Relaxed structures: amorphous SiO2/HfO2 with an oxide layer of 50% Be and 50% Nd

Each slab has the added oxide between SiO2 below and HfO2 above. Learned potentials melted, quenched and relaxed it. DFT then relaxed only its middle, for up to 12 steps.

A slab (Be4Hf24Nd4O106Si24), relaxed in r2SCAN:
162
Lattice="10.5 0 0 0 10.5 0 0 0 28" pbc="T T F"
O 1.267 0.123 5.034
O 0.49 7.967 5.138
O 6.557 0.323 5.228
O 2.345 2.781 5.206
O 3.813 0.568 5.346
O 9.202 10.196 5.275
O 9.549 5.747 5.527
O 5.148 8.707 5.635
Si 0.176 9.542 5.606
Si 2.338 1.19 5.663
O 1.743 5.409 5.691
O 7.135 4.186 5.852
O 4.388 4.452 5.919
Si 0.481 6.482 5.924
O 7.004 6.656 5.948
Si 5.132 10.328 5.891
Si 2.765 4.144 6.061
Si 8.097 5.47 6.228
Si 7.849 10.387 6.159
Si 6.256 7.944 6.566
Si 5.749 4.013 6.742
O 7.51 8.94 6.83
O 1.971 1.234 7.247
O 0.181 9.492 7.22
O 5.652 2.505 7.296
O 7.8 0.941 7.421
O 5.297 0.058 7.517
O 0.517 6.892 7.498
O 2.685 3.723 7.631
O 8.501 5.274 7.803
O 5.387 7.601 7.897
Si 6.307 1.23 8.068
O 5.978 4.854 8.133
Si 0.326 8.301 8.289
Si 2.272 2.344 8.377
Si 7.352 5.137 8.93
O 0.994 2.772 9.312
O 9.563 8.093 9.272
O 1.588 8.597 9.3
O 3.463 1.864 9.411
Si 5.459 7.165 9.469
O 6.323 1.516 9.635
O 6.986 6.474 9.744
O 7.743 3.823 9.813
O 4.33 6.228 10.109
O 5.429 8.445 10.479
Si 6.875 2.699 10.559
O 2.006 0.265 10.756
Si 1.629 9.207 10.803
Si 3.039 1.482 10.938
Si 0.809 3.08 10.91
Si 9.31 8.223 10.872
O 7.978 8.993 11.15
O 0.408 4.604 11.335
O 0.098 9.14 11.432
O 10.276 2.019 11.501
Be 6.587 8.564 11.487
O 2.282 2.768 11.569
O 5.883 3.436 11.66
O 9.476 6.787 11.677
O 7.654 1.939 11.782
O 4.165 1.023 12.022
O 2.466 8.512 11.975
Nd 4.206 7.073 12.191
Si 10.337 5.637 12.46
Si 6.782 2.846 12.946
O 6.183 7.998 12.856
Hf 9.571 1.08 13.078
O 0.944 6.372 13.414
O 9.113 9.744 13.534
Si 4.353 1.083 13.619
O 9.481 4.808 13.606
O 5.788 1.856 13.862
O 8.204 2.318 13.957
O 6.841 4.163 14.011
Nd 0.692 8.771 14.005
O 0.621 1.01 14.247
Be 8.457 3.923 14.345
O 4.668 10.118 14.258
O 3.263 1.9 14.486
O 3.386 7.782 14.57
Nd 7.417 8.488 14.657
O 4.167 4.694 14.9
Be 5.81 4.942 15.055
Be 1.926 1.09 15.181
O 9.476 7.606 15.173
Si 3.732 9.23 15.275
O 5.857 6.483 15.362
O 2.339 10.021 15.418
Nd 0.063 5.812 15.597
Hf 6.931 2.141 15.719
O 7.717 0.234 15.776
O 8.652 3.533 15.89
Hf 4.013 6.526 16.1
Hf 3.805 3.145 16.22
O 5.926 4.026 16.496
O 5.107 1.574 16.564
O 1.619 7.38 16.644
O 4.585 8.693 16.567
O 2.057 1.94 16.659
O 2.913 4.864 17.042
O 7.508 8.379 17.241
O 8.036 5.583 17.334
O 10.472 9.977 17.506
Hf 8.571 0.075 17.564
O 7.422 1.846 17.644
O 0.071 4.634 17.713
Hf 8.873 3.591 17.811
Si 8.246 7.062 17.953
O 4.881 6.62 18.072
O 9.796 1.807 18.157
O 9.755 7.386 18.343
Hf 1.023 8.367 18.298
Hf 1.209 1.297 18.384
Hf 5.954 4.893 18.466
Hf 5.712 8.565 18.517
O 4.718 3.282 18.613
Hf 1.727 4.944 18.638
Hf 5.627 1.453 18.654
O 4.723 10.237 18.763
O 1.987 10.1 19.067
O 7.26 10.191 19.058
O 2.007 3.055 19.153
O 7.409 3.651 19.176
O 2.099 6.816 19.182
O 7.167 6.885 19.18
O 6.028 4.993 20.747
O 0.784 1.493 20.756
O 6.03 1.499 20.762
O 0.776 4.997 20.76
O 0.777 8.487 20.762
O 6.031 8.488 20.755
O 8.557 1.495 20.95
O 3.302 4.992 20.948
O 3.305 8.491 20.95
O 3.308 1.491 20.955
O 8.555 4.995 20.959
O 8.556 8.496 20.963
Hf 2.192 3.242 21.239
Hf 7.441 3.245 21.24
Hf 2.187 6.742 21.244
Hf 7.443 6.744 21.24
Hf 2.193 10.241 21.241
Hf 7.444 10.245 21.246
Hf 4.777 1.492 22.345
Hf 10.028 1.495 22.339
Hf 4.778 4.992 22.332
Hf 10.026 4.994 22.347
Hf 4.777 8.489 22.337
Hf 10.028 8.493 22.349
O 0.821 3.245 22.712
O 6.071 3.249 22.712
O 0.82 6.744 22.722
O 6.069 6.739 22.708
O 0.821 10.244 22.712
O 6.07 10.242 22.713
O 3.63 3.243 22.765
O 8.879 3.243 22.769
O 3.63 6.742 22.764
O 8.878 6.745 22.774
O 3.63 10.24 22.768
O 8.881 10.251 22.774

A slab (Be4Hf24Nd4O106Si24), relaxed in r2SCAN:
162
Lattice="10.5 0 0 0 10.5 0 0 0 29" pbc="T T F"
O 7.506 3.908 5.389
O 5.923 6.235 5.579
O 10.264 2.8 5.666
Si 6.281 4.722 6.15
Si 8.931 3.667 6.175
O 4.933 3.802 6.222
O 3.517 6.931 6.207
O 5.306 8.948 6.22
O 1.143 0.468 6.296
O 2.437 2.69 6.303
Si 5.055 7.336 6.444
O 4.754 1.205 6.514
O 9.44 5.187 6.485
Si 0.943 2.064 6.582
O 1.452 8.335 6.702
Si 3.985 2.627 6.851
O 1.377 5.684 7.027
Si 2.263 7.018 7.211
Si 4.836 10.209 7.179
Si 1.723 9.815 7.281
O 8.547 2.899 7.558
O 6.855 5.044 7.639
O 3.308 9.922 7.606
Si 10.419 5.594 7.706
O 5.298 7.05 8.031
O 0.447 2.175 8.151
O 3.798 2.827 8.456
O 10.167 6.987 8.483
O 5.816 10.239 8.485
Si 6.586 6.3 8.624
Si 9.658 3 8.736
O 7.691 7.498 8.689
O 1.031 9.946 8.703
O 2.628 7.058 8.791
O 10.247 4.505 8.888
Si 9.077 7.568 9.53
O 5.941 2.122 9.85
Si 5.623 0.5 9.884
Si 4.292 2.411 9.931
O 9.098 2.335 10.07
O 9.58 9.008 10.095
O 4.021 0.778 10.185
O 6.544 5.683 10.151
Si 0.616 9.61 10.21
Si 2.42 7.162 10.363
O 8.899 6.555 10.814
O 1.525 8.424 10.763
O 6.471 10.163 10.935
O 3.717 3.346 11.056
O 1.556 5.945 11.061
O 3.834 7.332 11.113
Si 7.669 5.595 11.326
O 0.872 0.25 11.356
Si 8.818 2.58 11.642
O 8.01 4.038 11.744
O 7.923 1.389 12.29
Si 7.075 10.496 12.399
O 10.153 2.749 12.453
Si 1.742 0.495 12.733
Si 1.276 6.027 12.662
Si 3.903 7.033 12.719
O 8 9.222 12.747
O 7.355 6.147 12.826
O 3.177 10.225 12.845
Be 0.989 3.133 12.917
O 4.351 5.522 12.879
O 2.154 2.082 12.987
Hf 3.922 3.619 13.05
O 5.79 3.149 13.153
O 1.57 4.543 13.298
O 10.371 6.517 13.292
O 2.362 7.059 13.323
O 5.812 0.087 13.425
O 4.743 8.194 13.451
Hf 8.729 7.645 13.647
Si 4.444 9.768 13.789
O 0.883 0.182 14.074
Hf 7.092 4.264 14.075
O 9.055 4.29 14.742
Be 9.974 10.382 14.656
O 9.599 8.9 14.884
O 3.678 3.218 15.042
O 5.747 5.451 15.011
O 8.999 0.861 15.328
O 4.029 10.05 15.327
O 7.855 7.049 15.394
Nd 2.387 1.517 15.702
Nd 0.612 5.234 15.675
O 0.572 2.91 15.82
O 7.013 3.152 15.774
Si 6.377 6.599 15.932
Hf 9.033 2.664 16.026
O 5.615 7.981 16.137
Nd 4.971 3.841 16.916
Nd 8.321 9.052 16.879
O 10.372 7.413 17.208
O 6.446 5.773 17.338
Hf 4.513 9.196 17.293
O 6.265 10.328 17.406
O 2.363 4.853 17.489
O 2.621 10.285 17.531
O 2.895 7.722 17.579
O 10.173 10.228 17.6
O 3.729 2.123 17.712
O 10.174 4.707 17.662
Hf 1.171 8.787 18.01
O 8.812 2.44 18.12
Be 1.06 4.006 18.343
O 6.4 2.879 18.659
Be 7.805 3.543 18.748
O 1.101 2.379 18.77
O 8.183 7.495 18.783
O 5.182 8.03 18.841
Hf 9.863 6.263 18.929
Hf 6.37 0.951 19.038
Hf 2.785 6.168 18.97
Hf 2.772 1.135 19.079
Hf 9.977 1.065 19.073
Hf 6.397 6.588 19.168
O 4.599 5.297 19.444
O 4.569 0.112 19.525
O 8.145 0.099 19.54
O 8.108 4.89 19.516
O 1.074 7.478 19.463
O 1.141 4.976 19.627
O 1.15 10.311 19.617
O 2.874 1.037 21.221
O 6.375 1.041 21.221
O 9.875 1.036 21.222
O 2.873 6.285 21.205
O 6.37 6.289 21.204
O 9.877 6.285 21.208
O 2.874 3.755 21.405
O 6.375 3.76 21.408
O 9.878 3.755 21.403
O 2.873 9.01 21.412
O 6.375 9.014 21.415
O 9.873 9.009 21.412
Hf 1.126 4.872 21.687
Hf 4.624 4.871 21.686
Hf 8.127 4.871 21.684
Hf 1.124 10.124 21.703
Hf 4.624 10.124 21.703
Hf 8.125 10.125 21.705
Hf 2.874 2.287 22.803
Hf 6.376 2.289 22.802
Hf 9.877 2.289 22.802
Hf 2.873 7.531 22.794
Hf 6.373 7.532 22.794
Hf 9.874 7.533 22.795
O 1.127 0.99 23.179
O 4.625 0.989 23.178
O 8.125 0.992 23.18
O 1.124 3.434 23.221
O 4.623 3.432 23.219
O 8.128 3.434 23.218
O 1.127 6.236 23.163
O 4.622 6.234 23.162
O 8.122 6.237 23.158
O 1.122 8.677 23.225
O 4.622 8.675 23.223
O 8.125 8.677 23.227

A slab (Be4Hf24Nd4O106Si24), relaxed in r2SCAN:
162
Lattice="10.5 0 0 0 10.5 0 0 0 29" pbc="T T F"
O 0.204 5.249 5.45
O 2.096 7.242 5.583
O 9.776 2.42 5.705
O 10 7.893 5.806
O 7.37 8.236 5.788
O 7.091 1.838 5.85
O 4.869 7.239 5.919
O 8.949 10.359 5.914
Si 0.604 6.722 6.071
Si 8.625 1.405 6.337
Si 10.411 3.842 6.287
Si 3.409 7.758 6.428
Si 8.78 8.806 6.387
O 4.255 3.054 6.455
O 3.461 9.398 6.452
Si 6.324 7.329 6.641
Si 5.748 2.313 6.738
O 7.015 5.874 6.83
O 1.421 3.504 6.87
O 9.135 4.276 7.199
O 5.224 0.851 7.259
O 2.651 1.291 7.446
Si 2.862 2.906 7.376
Si 3.783 0.12 7.484
O 6.499 3.457 7.61
Si 7.624 4.631 7.654
O 0.657 6.54 7.688
O 3.221 7.095 7.906
O 8.755 1.414 7.98
O 8.639 8.682 8.035
O 6.136 8.044 8.104
Si 1.826 6.92 8.729
O 3.176 3.6 8.835
O 3.758 9.966 8.945
Si 7.291 8.768 8.995
O 7.843 4.937 9.218
O 7.026 10.352 9.242
O 1.52 8.409 9.304
Si 8.163 1.097 9.444
O 1.899 5.7 9.86
Si 2.464 9.595 9.91
O 7.392 2.368 10.056
Si 2.307 4.095 10.117
O 1.625 0.443 10.202
O 1.03 3.047 10.241
O 9.563 1.007 10.325
Si 7.298 3.968 10.425
O 7.684 8.086 10.383
Si 0.546 1.538 10.748
O 5.833 4.152 11.02
O 2.901 8.898 11.31
O 3.197 4.09 11.495
O 8.473 4.346 11.491
O 5.445 8.506 11.514
Be 4.701 3.506 11.773
Si 7.038 8.321 11.853
O 0.627 1.587 12.366
Si 4.125 8.817 12.351
O 7.241 6.98 12.695
O 7.588 9.606 12.656
O 4.978 2.348 12.882
Si 8.514 4.446 13.067
O 4.248 10.254 13.071
Nd 2.409 5.782 13.312
O 3.848 7.728 13.53
Si 4.156 1.223 13.73
Si 1.162 2.255 13.732
O 9.031 3.076 13.718
O 1.151 3.881 13.807
O 7.035 4.581 13.83
O 9.318 5.666 13.811
O 2.66 1.694 13.971
Be 7.619 9.602 14.168
Nd 6.957 2.299 14.423
Hf 7.435 6.497 14.6
O 3.635 4.805 14.766
O 8.087 0.329 14.982
O 6.932 8.449 14.959
O 4.964 0.911 15.137
O 0.358 1.775 15.07
O 1.359 6.937 15.237
Nd 10.177 4.349 15.579
Nd 4.769 8.494 15.638
O 5.68 6.111 15.66
O 10.23 9.248 15.721
Si 4.734 4.774 15.919
Si 1.041 8.343 15.952
O 2.334 9.373 15.977
Hf 9.64 0.658 16.131
O 5.42 3.292 16.082
O 8.603 2.64 16.354
O 8.516 6.104 16.363
Be 4.877 1.666 16.545
O 4.025 5.103 17.394
O 3.693 1.011 17.486
O 0.765 0.818 17.638
O 6.096 1.368 17.617
O 1.035 4.914 17.619
O 0.972 7.941 17.637
O 6.13 8.026 17.701
O 3.537 8.112 17.779
Hf 2.44 10.08 17.93
Hf 7.496 2.769 18.017
O 6.776 4.681 18.076
Hf 2.511 6.335 18.074
Hf 7.607 6.65 18.065
O 8.645 0.658 18.338
O 8.601 8.569 18.671
Be 7.775 9.898 18.817
O 9.277 3.1 18.992
O 9.279 6.169 19.191
Hf 4.934 1.226 19.311
Hf 10.392 1.302 19.343
Hf 0.09 4.574 19.34
Hf 5.104 4.638 19.336
Hf 4.996 8.163 19.341
O 4.038 2.997 19.394
Hf 10.346 7.982 19.36
O 3.83 9.941 19.519
O 3.875 6.315 19.583
O 0.926 9.844 19.717
O 6.505 9.91 19.747
O 1.134 2.84 19.846
O 1.267 6.402 19.791
O 6.426 6.506 19.838
O 6.518 2.758 19.855
O 0.017 1.128 21.462
O 5.266 1.127 21.463
O 0.016 4.626 21.46
O 5.266 4.627 21.465
O 0.015 8.132 21.462
O 5.266 8.126 21.461
O 2.545 1.131 21.657
O 7.795 1.124 21.662
O 2.545 4.63 21.659
O 7.793 4.623 21.659
O 2.544 8.132 21.654
O 7.794 8.128 21.66
Hf 1.43 2.88 21.945
Hf 6.679 2.874 21.948
Hf 1.43 6.381 21.942
Hf 6.68 6.375 21.947
Hf 1.427 9.881 21.943
Hf 6.679 9.876 21.948
Hf 4.013 1.128 23.048
Hf 4.016 4.628 23.05
Hf 9.267 4.625 23.046
Hf 4.014 8.129 23.045
Hf 9.266 8.128 23.048
Hf 9.267 1.125 23.05
O 0.061 2.879 23.418
O 5.311 2.876 23.422
O 0.062 6.38 23.415
O 5.312 6.38 23.421
O 0.058 9.881 23.418
O 5.304 9.876 23.416
O 2.869 2.88 23.474
O 8.12 2.877 23.475
O 2.87 6.381 23.469
O 8.122 6.375 23.47
O 2.863 9.88 23.473
O 8.115 9.877 23.481

A slab (Be4Hf24Nd4O106Si24), relaxed in r2SCAN:
162
Lattice="10.5 0 0 0 10.5 0 0 0 28" pbc="T T F"
O 5.003 0.852 5.045
O 7.592 0.254 5.054
O 8.409 8.034 5.059
O 2.281 0.068 5.331
O 10.147 10.115 5.28
O 7.334 5.437 5.431
O 4.732 4.597 5.494
O 6.743 2.852 5.6
Si 8.635 9.6 5.582
Si 6.46 1.243 5.714
Si 3.574 0.929 5.843
O 3.147 2.494 5.797
O 2.041 4.934 5.768
O 9.927 5.965 5.864
Si 8.407 6.592 5.89
Si 6.264 4.363 6.049
Si 3.355 4.049 6.183
Si 0.918 10.482 6.229
Si 0.693 5.272 6.635
O 0.814 1.424 6.951
O 8.428 9.501 7.191
O 3.861 0.274 7.318
O 6.341 0.931 7.307
O 0.218 3.897 7.3
O 7.872 6.981 7.382
O 0.94 9.397 7.433
O 5.873 8.886 7.498
O 6.105 4.55 7.681
O 3.555 4.084 7.808
O 1.153 6.205 7.863
Si 7.405 8.448 7.886
Si 0.314 2.493 8.041
Si 5.293 10.36 7.959
O 9.287 2.164 8.434
Si 4.897 4.13 8.722
Si 0.504 9.474 9.026
Si 0.696 6.549 9.338
O 1.204 2.534 9.361
O 5.396 2.741 9.443
O 0.028 7.993 9.376
O 9.693 10.378 9.408
O 5.188 0.102 9.538
O 7.542 8.393 9.474
Si 9.129 1.302 9.793
O 4.726 5.261 9.851
O 10.135 5.569 10.085
O 1.607 10.008 10.062
O 2.089 6.484 10.155
Si 4.929 1.478 10.381
O 3.402 1.896 10.632
Si 1.947 2.509 10.8
Si 7.402 8.007 11.043
O 8.68 1.783 11.168
O 6.052 7.105 11.229
Si 5.142 5.771 11.345
O 2.05 4.011 11.373
Si 2.185 5.627 11.503
Si 9.703 5.95 11.633
O 8.757 7.267 11.575
Si 1.549 10.345 11.705
O 5.645 1.148 11.801
O 1.112 1.508 11.761
O 7.244 9.441 11.751
O 6.03 4.604 12.022
O 3.665 5.962 12.099
O 8.812 4.771 12.249
O 3.019 10.17 12.236
O 0.77 6.015 12.338
O 0.442 9.597 12.565
Si 6.245 10.32 12.659
Si 7.354 4.656 13.065
Be 3.559 9.351 13.395
O 5.132 9.351 13.36
Nd 9.428 2.185 13.709
O 7.372 3.179 13.675
O 6.85 0.434 14.014
O 7.05 5.799 14.072
Nd 5.141 2.687 14.216
O 2.663 8.536 14.35
Hf 0.779 9.216 14.602
O 10.267 3.972 14.825
Nd 1.463 5.473 14.847
O 10.455 7.497 14.819
Be 5.465 10.27 14.777
O 10.134 0.478 14.921
O 4.275 0.753 14.929
O 3.695 4.233 14.896
Be 7.161 6.236 15.547
O 7.713 7.705 15.61
Be 7.274 9.102 15.781
O 5.806 9.548 16.117
O 5.587 2.606 16.514
O 5.72 5.851 16.494
O 8.352 2.372 16.696
O 8.243 5.644 16.691
O 2.854 5.879 16.718
Nd 4.277 7.753 16.671
O 0.33 9.316 16.659
O 0.366 2.381 16.841
O 0.255 5.844 16.761
Hf 9.529 7.546 16.82
O 8.266 9.708 16.792
O 3.08 2.488 16.899
O 3.019 9.695 16.85
Hf 4.235 0.836 17.023
Hf 9.664 4.045 17.033
Hf 4.276 4.262 16.981
Hf 9.712 0.702 17.052
Hf 6.988 2.483 18.223
O 5.838 0.679 18.309
Hf 6.927 5.94 18.281
O 5.875 7.794 18.339
Hf 1.701 9.363 18.345
Hf 1.707 2.418 18.37
Hf 1.649 5.959 18.383
Hf 6.993 9.484 18.389
O 0.592 0.592 18.547
O 5.813 4.21 18.471
O 0.508 7.659 18.451
O 0.561 4.175 18.565
O 8.372 7.654 18.631
O 8.358 4.128 18.731
O 3.117 4.264 18.747
O 3.053 7.681 18.734
O 8.373 0.743 18.786
O 3.124 0.76 18.814
O 1.974 2.45 20.42
O 7.223 2.453 20.431
O 1.971 5.954 20.424
O 7.218 5.956 20.437
O 1.969 9.445 20.42
O 7.217 9.449 20.433
O 4.503 2.449 20.621
O 9.75 2.451 20.625
O 4.501 5.949 20.618
O 9.747 5.951 20.625
O 4.498 9.447 20.626
O 9.746 9.446 20.629
Hf 3.389 0.697 20.903
Hf 8.637 0.699 20.915
Hf 3.387 4.198 20.903
Hf 8.635 4.199 20.918
Hf 3.384 7.697 20.906
Hf 8.631 7.699 20.919
Hf 0.727 2.447 22.008
Hf 5.972 2.447 22.015
Hf 0.722 5.947 22.011
Hf 5.967 5.948 22.018
Hf 0.726 9.445 22.01
Hf 5.971 9.447 22.018
O 2.02 0.695 22.374
O 4.825 0.699 22.437
O 7.267 0.7 22.386
O 10.08 0.699 22.437
O 2.021 4.194 22.377
O 4.824 4.201 22.434
O 7.267 4.196 22.392
O 10.079 4.201 22.439
O 2.02 7.7 22.384
O 4.824 7.695 22.437
O 7.267 7.703 22.398
O 10.078 7.695 22.441

A slab (Be4Hf24Nd4O106Si24), relaxed in r2SCAN:
162
Lattice="10.5 0 0 0 10.5 0 0 0 29" pbc="T T F"
O 1.678 7.81 5.432
O 2.26 10.498 5.665
O 1.025 2.388 5.875
O 1.518 5.007 5.93
O 9.948 6.637 5.897
O 4.038 8.484 6.084
O 7.526 5.428 6.203
Si 1.042 6.544 6.214
Si 2.509 8.99 6.19
Si 2.102 1.363 6.54
O 3.497 2.172 6.53
O 5.747 3.474 6.605
Si 0.705 3.779 6.65
O 9.637 4.157 6.623
O 5.216 6.1 6.565
O 5.687 0.768 6.69
Si 9.001 5.64 6.752
Si 4.978 2.168 7.145
Si 6.244 4.941 7.051
Si 4.938 7.596 7.093
O 6.199 8.6 7.365
O 2.074 9.091 7.743
O 1.365 6.654 7.813
Si 6.011 10.142 7.831
O 1.629 1.094 8.089
O 8.922 6.267 8.244
O 0.963 3.523 8.252
O 7.383 0.137 8.499
O 9.574 1.588 8.548
O 4.189 7.248 8.461
O 6.573 4.87 8.658
Si 1.471 7.997 8.738
O 4.911 2.234 8.788
Si 0.591 2.062 8.892
O 4.709 10.22 8.857
O 10.448 8.305 9.165
Si 8.236 1.189 9.367
O 7.454 2.565 9.628
Si 9.477 7.051 9.56
Si 4.698 1.012 9.83
Si 7.008 4.06 9.998
Si 3.917 7.275 10.001
O 2.356 7.813 10.089
O 3.838 5.722 10.437
O 0.005 6.168 10.381
O 0.747 1.749 10.526
O 8.209 7.613 10.496
O 8.561 0.425 10.75
O 3.401 1.419 10.701
O 8.25 4.751 10.774
O 5.804 0.713 10.974
O 5.74 4.001 11.014
O 4.721 8.145 11.029
Si 4.48 4.829 11.582
Be 0.623 5.97 11.697
Si 0.892 0.852 11.921
O 3.24 3.84 11.963
O 1.331 9.811 11.965
Si 3.355 2.259 12.09
Si 8.064 7.674 12.113
Si 8.614 0.204 12.336
O 0.048 4.571 12.321
Si 8.933 4.851 12.26
Si 5.678 0.635 12.595
Nd 3.103 8.42 12.599
O 8.996 6.483 12.716
O 8.794 9.07 12.659
O 9.988 0.936 12.801
O 2.059 1.638 12.86
O 4.83 5.68 12.894
O 1.411 6.551 12.938
O 6.663 7.522 12.904
O 4.712 1.97 12.981
O 7.236 0.654 13.075
O 4.711 10.015 13.204
O 8.034 4.072 13.291
Be 1.105 5.031 13.465
Si 5.757 6.575 13.901
Nd 0.227 8.008 14.379
O 1.212 4.091 14.586
Be 7.825 4.648 14.675
O 2.56 9.063 14.834
O 6.665 5.689 14.921
O 4.704 7.346 14.856
Nd 3.466 0.709 14.98
O 8.977 4.439 15.69
O 9.162 7.201 15.718
Hf 0.101 3.207 15.829
O 1.669 6.867 15.812
Be 2.929 7.871 15.758
O 5.388 1.216 15.897
O 9.365 1.553 15.855
O 1.706 1.8 16.213
Nd 5.514 6.408 17.083
Hf 8.93 5.955 17.176
O 3.492 7.819 17.242
O 0.432 4.539 17.417
Hf 8.958 0.588 17.459
O 7.15 4.745 17.523
O 0.256 9.881 17.472
O 7.171 9.954 17.473
O 3.562 5.065 17.594
O 3.603 0.067 17.656
Hf 5.671 0.895 17.735
Hf 1.917 6.27 17.769
O 7.543 7.251 17.901
Hf 1.713 0.886 17.966
O 7.545 1.874 18.256
O 10.386 6.971 18.279
O 10.307 1.845 18.448
O 5.147 2.554 18.735
O 2.191 2.489 19.049
Hf 3.697 8.877 19.011
Hf 7.031 3.653 19.087
O 5.297 7.698 19.093
Hf 7.048 8.748 19.113
Hf 0.329 3.607 19.237
Hf 3.721 3.864 19.169
Hf 0.275 8.707 19.163
O 2.075 7.645 19.281
O 8.969 4.461 19.543
O 8.947 9.696 19.54
O 1.86 10.105 19.64
O 5.464 10.168 19.573
O 1.878 4.944 19.653
O 5.449 4.871 19.707
O 0.188 3.617 21.298
O 3.686 3.615 21.295
O 7.188 3.615 21.296
O 0.188 8.87 21.282
O 3.688 8.865 21.284
O 7.185 8.867 21.284
O 0.187 0.896 21.48
O 3.687 0.891 21.478
O 7.187 0.892 21.482
O 0.188 6.142 21.478
O 3.688 6.139 21.489
O 7.188 6.14 21.488
Hf 1.936 5.025 21.779
Hf 5.437 5.025 21.78
Hf 8.938 5.024 21.78
Hf 1.936 10.277 21.766
Hf 5.436 10.275 21.764
Hf 8.937 10.278 21.765
Hf 0.187 2.358 22.878
Hf 3.687 2.357 22.874
Hf 7.187 2.357 22.876
Hf 0.188 7.612 22.865
Hf 3.688 7.613 22.871
Hf 7.188 7.614 22.87
O 5.436 3.651 23.249
O 1.936 8.903 23.236
O 5.435 8.904 23.238
O 8.934 8.903 23.234
O 1.937 1.208 23.297
O 5.435 1.209 23.294
O 8.937 1.208 23.298
O 1.938 3.651 23.251
O 8.936 3.65 23.252
O 1.933 6.463 23.3
O 5.438 6.464 23.303
O 8.941 6.465 23.3

A slab (Be4Hf24Nd4O106Si24), relaxed in r2SCAN:
162
Lattice="10.5 0 0 0 10.5 0 0 0 29" pbc="T T F"
O 0.426 2.668 5.413
O 3.056 2.138 5.535
O 5.72 2.302 5.478
O 8.345 2.953 5.566
O 6.562 4.777 6.044
Si 6.883 3.196 6.173
Si 4.426 1.811 6.326
Si 9.728 3.36 6.274
Si 1.737 2.535 6.369
O 10.031 4.957 6.399
O 4.343 6.039 6.368
O 3.531 8.483 6.447
O 1.696 6.511 6.547
O 4.562 0.267 6.703
Si 3.181 6.99 6.948
O 1.871 3.975 7.138
Si 5.746 5.693 7.093
Si 0.891 5.282 7.239
O 1.403 1.349 7.445
O 6.633 6.939 7.581
Si 4.098 9.515 7.569
O 4.299 2.592 7.749
O 6.863 2.815 7.768
O 9.836 2.84 7.828
O 9.449 0.381 8.303
Si 0.095 1.511 8.401
O 5.412 4.876 8.454
O 5.341 8.984 8.458
Si 5.512 3.273 8.568
O 3.284 7.019 8.583
O 7.892 8.933 8.63
O 2.936 9.624 8.721
O 0.522 5.616 8.777
Si 6.588 8.017 8.785
O 10.384 8.299 9.01
Si 9.285 9.504 9.159
Si 0.242 6.881 9.743
O 0.361 1.64 10.002
O 5.53 2.728 10.079
Si 3.18 7.005 10.193
Si 3.176 9.787 10.309
O 6.458 7.588 10.356
O 4.2 0.509 10.551
O 1.614 7.004 10.589
O 9.46 6.46 10.653
O 9.326 10.056 10.702
O 3.829 8.371 10.79
O 3.967 5.77 10.867
Si 9.808 1.071 11.137
Si 4.632 1.921 11.146
O 1.834 9.981 11.098
O 8.643 2.083 11.433
O 3.353 2.847 11.53
Si 6.423 7.955 11.954
O 6.12 4.664 12.141
Si 4.833 5.573 12.241
Si 9.249 6.789 12.222
O 6.357 9.531 12.339
Be 1.115 9.947 12.348
O 1.261 4.448 12.352
O 5.538 1.598 12.475
O 0.187 0.773 12.57
O 7.806 7.378 12.567
O 10.415 7.772 12.63
Si 2.691 3.731 12.705
O 5.271 7.081 12.755
Nd 7.543 3.193 12.997
O 9.364 5.38 13.102
O 3.744 4.839 13.261
Si 6.067 0.268 13.387
Be 0.646 1.919 13.638
Si 0.167 4.527 13.577
O 2.198 2.635 13.839
O 10.031 3.047 13.848
O 1.312 9.413 13.822
Be 0.482 8.081 13.948
O 7.315 1.01 14.103
Be 0.142 10.394 14.306
O 4.931 10.243 14.407
O 1.001 4.901 14.938
O 9.389 9.781 14.89
O 0.703 1.131 15.042
O 0.154 7.388 15.276
Nd 3 9.955 15.394
O 7.392 3.555 15.476
O 3.071 7.561 15.619
Hf 1.681 2.898 15.899
Nd 8.742 1.492 15.964
Hf 1.607 6.384 16.38
Nd 5.254 7.246 16.48
Hf 9.503 8.657 16.473
O 2.979 1.48 16.673
Si 6.779 4.395 16.681
O 5.192 4.788 16.734
O 7.49 8.81 16.831
O 0.008 2.979 16.937
O 2.567 4.369 16.916
O 7.37 5.941 16.959
O 10.069 10.43 17.303
O 0.682 8.026 17.623
O 3.783 9.563 17.652
O 7.299 0.889 17.821
O 0.352 5.575 17.863
O 3.55 6.571 18.009
O 7.225 3.74 18.136
Hf 3.448 0.978 18.548
Hf 3.827 4.551 18.549
Hf 7.203 9.363 18.747
O 4.785 2.542 18.766
O 5.865 7.737 18.782
O 1.633 2.053 18.899
Hf 0.28 3.731 18.854
O 8.608 7.659 18.932
Hf 7.311 6.017 18.996
Hf 0.085 0.635 19.053
Hf 6.809 2.092 19.23
O 9.38 2.227 19.23
Hf 3.44 8.239 19.199
Hf 0.072 6.995 19.262
O 2.092 10.144 19.537
O 5.574 0.062 19.559
O 2.051 4.641 19.587
O 5.518 5.177 19.588
O 9.128 5.175 19.613
O 8.896 10.153 19.654
O 1.897 7.367 19.901
O 0.232 3.575 21.204
O 3.735 3.575 21.201
O 7.242 3.573 21.204
O 0.232 8.827 21.193
O 3.733 8.827 21.194
O 7.237 8.822 21.196
O 0.232 0.853 21.388
O 3.736 0.853 21.39
O 7.235 0.85 21.385
O 0.23 6.101 21.396
O 3.732 6.1 21.397
O 7.235 6.099 21.396
Hf 1.98 4.986 21.687
Hf 5.483 4.988 21.688
Hf 8.982 4.982 21.691
Hf 1.982 10.239 21.674
Hf 5.484 10.236 21.678
Hf 8.983 10.233 21.674
Hf 0.232 2.318 22.784
Hf 3.735 2.322 22.783
Hf 7.236 2.315 22.783
Hf 0.231 7.574 22.78
Hf 3.73 7.575 22.78
Hf 7.233 7.572 22.783
O 1.979 8.867 23.146
O 1.983 1.172 23.203
O 5.487 1.171 23.206
O 8.982 1.167 23.204
O 1.985 3.613 23.158
O 5.482 3.614 23.158
O 8.984 3.61 23.166
O 1.98 6.425 23.211
O 5.482 6.427 23.21
O 8.98 6.423 23.213
O 5.479 8.868 23.152
O 8.983 8.865 23.152
